Relaxed surfaces of NiTePd (P4/nmm)

Miller indices refer to the conventional cell with roughly a = 4.0 Å, c = 6.2 Å. A slab's termination, or an adsorbate's site, needn't be the most stable one. Unless it was free, the lattice is the bulk crystal's, which may come from another functional.

A (001) slab (4 Ni, 4 Pd and 4 Te atoms), relaxed in RPBE:
12
Lattice="4.1108 0 0 0 4.1108 0 0 0 24.2133" pbc="T T F"
Te 1.028 1.028 7.243
Pd 3.083 3.083 7.225
Ni 3.083 1.028 8.945
Ni 1.028 3.083 8.945
Te 3.083 3.083 10.649
Pd 1.028 1.028 10.73
Pd 3.083 3.083 13.484
Te 1.028 1.028 13.564
Ni 3.083 1.028 15.268
Ni 1.028 3.083 15.268
Pd 1.028 1.028 16.988
Te 3.083 3.083 16.97

A (001) slab with N added as an adsorbate (1 N, 8 Ni, 8 Pd and 8 Te atoms), relaxed in RPBE with the first 16 atoms held:
25
Lattice="4.1108 4.1108 0 -4.1108 4.1108 0 0 0 24.2133" pbc="T T F"
Te 1.028 1.028 5.993
Pd -1.028 3.083 5.975
Pd 3.083 3.083 5.975
Te 1.028 5.139 5.993
Ni -1.028 1.028 7.695
Ni -3.083 3.083 7.695
Ni 1.028 3.083 7.695
Ni -1.028 5.139 7.695
Te -1.028 3.083 9.399
Te 3.083 3.083 9.399
Pd 1.028 1.028 9.48
Pd 1.028 5.139 9.48
Pd -1.028 3.083 12.234
Pd 3.083 3.083 12.234
Te 1.028 1.028 12.314
Te 1.028 5.139 12.314
Ni -0.985 1.042 13.988
Ni -0.985 5.124 13.988
Ni 0.891 7.194 14.041
Ni 1.179 3.083 14.082
Te -0.875 3.083 15.619
Pd -2.992 5.035 15.782
Pd 1.119 5.242 15.782
N 0.272 7.194 15.833
Te 2.404 3.083 16.446

A (001) slab (8 Ni, 8 Pd and 8 Te atoms), relaxed in RPBE with the first 16 atoms held:
24
Lattice="4.1108 4.1108 0 -4.1108 4.1108 0 0 0 24.2133" pbc="T T F"
Te 1.028 1.028 5.993
Pd -1.028 3.083 5.975
Pd 3.083 3.083 5.975
Te 1.028 5.139 5.993
Ni -1.028 1.028 7.695
Ni -3.083 3.083 7.695
Ni 1.028 3.083 7.695
Ni -1.028 5.139 7.695
Te -1.028 3.083 9.399
Te 3.083 3.083 9.399
Pd 1.028 1.028 9.48
Pd 1.028 5.139 9.48
Pd -1.028 3.083 12.234
Pd 3.083 3.083 12.234
Te 1.028 1.028 12.314
Te 1.028 5.139 12.314
Ni -1.028 1.029 14.018
Ni -3.081 3.083 14.017
Ni 1.028 3.083 14.018
Ni -1.028 5.137 14.018
Pd 1.027 1.027 15.732
Te -1.026 3.083 15.722
Pd 1.027 5.139 15.732
Te -1.026 7.194 15.717
